Relaxed structures from a DFT study of gaseous Si(SiMe3)Cl3; name: trichloro(trimethylsilyl)silane

They can include metastable forms and fragments. An ion may have rearranged or come apart. Learned potentials proposed many of the starting structures.

The cation of Si(SiMe3)Cl3 (3 C, 3 Cl, 9 H and 2 Si atoms, charge +1, doublet), relaxed in ωB97X-D3(BJ):
17
pbc="F F F"
Si -2.092 0.561 0.254
C 0.963 -0.026 1.708
Si 0.421 -0.113 -0.051
C 0.955 1.247 -1.175
C 0.189 -1.786 -0.789
H 2.038 -0.288 1.732
H 0.43 -0.747 2.345
H 0.858 0.985 2.127
H 2.026 1.084 -1.398
H 0.858 2.237 -0.706
H 0.411 1.235 -2.131
H -0.337 -2.472 -0.109
H -0.335 -1.747 -1.754
H 1.197 -2.204 -0.972
Cl -2.806 0.5 -1.604
Cl -1.98 2.382 1.052
Cl -2.796 -0.85 1.471

The anion of Si(SiMe3)Cl3 (3 C, 3 Cl, 9 H and 2 Si atoms, charge -1, doublet), relaxed in ωB97X-D3(BJ):
17
pbc="F F F"
Si -2.135 0.738 0.176
C 0.955 -0.006 1.612
Si 0.075 0.035 -0.052
C 0.986 1.231 -1.19
C 0.174 -1.695 -0.788
H 1.985 -0.387 1.501
H 0.412 -0.663 2.311
H 0.988 0.999 2.058
H 2.041 0.936 -1.322
H 0.959 2.25 -0.771
H 0.505 1.256 -2.181
H -0.391 -2.405 -0.163
H -0.268 -1.716 -1.795
H 1.222 -2.037 -0.846
Cl -2.872 -0.189 -1.784
Cl -1.677 2.36 1.731
Cl -2.96 -0.705 1.504
